Relaxed structures from a DFT study of a free-standing (010) film of 6 cation layers cut from polar orthorhombic (Pca21) ZrO2; polar axis c, at -3% biaxial strain, bare

They can include metastable forms, forms that only their symmetry keeps from distorting, and reference structures, such as a clean host or a free molecule. Many lattices were held, and may come from another functional. Learned potentials proposed many of the starting structures, and made any amorphous part.

A bulk crystal (ZrO2), relaxed in r2SCAN+rVV10 with the lattice of the film's plane held:
{"group": "Pca2_1", "cell": {"a": 5.115, "b": 5.172, "c": 4.932}, "sites": [["O", "4a", 0.1207, 0.0818, 0.6194], ["O", "4a", 0.2399, 0.5388, 0.991], ["Zr", "4a", 0.0288, 0.2664, 0.2385]]}

A film (24 O and 12 Zr atoms), relaxed in r2SCAN+rVV10:
36
Lattice="4.9321 0 0 0 5.115 0 0 0 29.3" pbc="T T F"
O 2.346 4.076 6.975
O 4.81 1.41 7.159
Zr 3.561 2.813 7.927
Zr 1.166 0.176 8.119
O 2.407 1.583 8.962
O 0.027 3.765 9.044
O 2.433 4.157 9.545
O 0.103 1.149 9.847
Zr 1.326 2.632 10.605
Zr 3.864 4.906 10.742
O 3.201 2.882 11.536
O 0.631 4.229 11.707
O 3.138 0.406 12.5
O 0.726 1.733 12.45
Zr 3.781 2.265 13.388
Zr 1.279 0.014 13.471
O 0.069 3.622 14.423
O 2.544 3.704 14.451
O 0.055 1.121 14.838
O 2.55 1.185 14.83
Zr 3.769 4.786 15.826
Zr 1.33 2.55 15.859
O 0.767 4.529 16.618
O 3.139 3.12 16.965
O 3.013 0.542 17.553
O 0.772 2.356 17.836
Zr 1.642 4.395 18.477
Zr 3.977 1.874 18.744
O 0.105 0.138 19.375
O 2.721 3.176 19.694
O 2.732 0.634 20.285
O 0.171 2.819 20.467
Zr 4.028 4.392 21.196
Zr 1.638 1.9 21.403
O 0.377 0.478 22.149
O 2.809 3.208 22.325

A film (24 O and 12 Zr atoms), relaxed in r2SCAN+rVV10:
36
Lattice="4.9321 0 0 0 5.115 0 0 0 28.9" pbc="T T F"
O 4.297 0.645 6.979
O 1.831 1.895 6.979
Zr 1.097 0.284 7.922
Zr 3.562 2.256 7.922
O 4.842 3.73 8.842
O 2.375 3.925 8.843
O 2.434 1.269 9.369
O 4.9 1.271 9.37
Zr 1.17 2.745 10.293
Zr 3.636 4.909 10.291
O 3.061 3.158 11.241
O 0.593 4.497 11.243
O 3.078 0.598 12.104
O 0.618 1.945 12.109
Zr 1.201 0.146 13.054
Zr 3.657 2.388 13.052
O 4.898 3.781 14.053
O 2.443 3.875 14.061
O 4.903 1.216 14.451
O 2.444 1.313 14.474
Zr 1.181 2.714 15.442
Zr 3.678 4.969 15.494
O 3.027 3.141 16.422
O 0.622 4.455 16.432
O 0.528 1.826 17.2
O 3.099 0.498 17.337
Zr 3.761 2.496 18.163
Zr 1.234 0.217 18.281
O 0.017 3.854 19.043
O 2.338 1.724 19.357
O 4.862 1.353 19.856
O 2.33 4.267 19.914
Zr 1.077 2.873 20.774
Zr 3.466 0.394 20.964
O 4.722 4.109 21.731
O 2.253 1.656 21.921

A film (24 O and 12 Zr atoms), relaxed in r2SCAN+rVV10:
36
Lattice="4.9321 0 0 0 5.115 0 0 0 29.3" pbc="T T F"
O 4.721 3.459 6.99
O 2.257 1.005 7.173
Zr 1.002 4.722 7.945
Zr 3.543 2.24 8.134
O 4.796 0.848 8.996
O 2.396 3.758 9.051
O 4.803 3.389 9.553
O 2.48 1.256 9.861
Zr 3.7 4.895 10.627
Zr 1.293 2.613 10.743
O 0.628 4.609 11.577
O 2.991 3.287 11.709
O 3.083 0.66 12.471
O 0.562 1.967 12.483
Zr 1.223 0.135 13.416
Zr 3.649 2.398 13.463
O 4.911 3.792 14.437
O 2.449 3.899 14.469
O 4.915 1.224 14.83
O 2.445 1.331 14.863
Zr 1.183 2.725 15.837
Zr 3.689 4.988 15.884
O 3.028 3.156 16.817
O 0.618 4.463 16.828
O 0.524 1.836 17.591
O 3.095 0.514 17.723
Zr 3.759 2.51 18.557
Zr 1.234 0.228 18.672
O 0.016 3.866 19.438
O 2.336 1.733 19.747
O 4.861 1.365 20.248
O 2.332 4.273 20.302
Zr 1.078 2.882 21.166
Zr 3.468 0.4 21.354
O 4.725 4.119 22.126
O 2.256 1.664 22.31
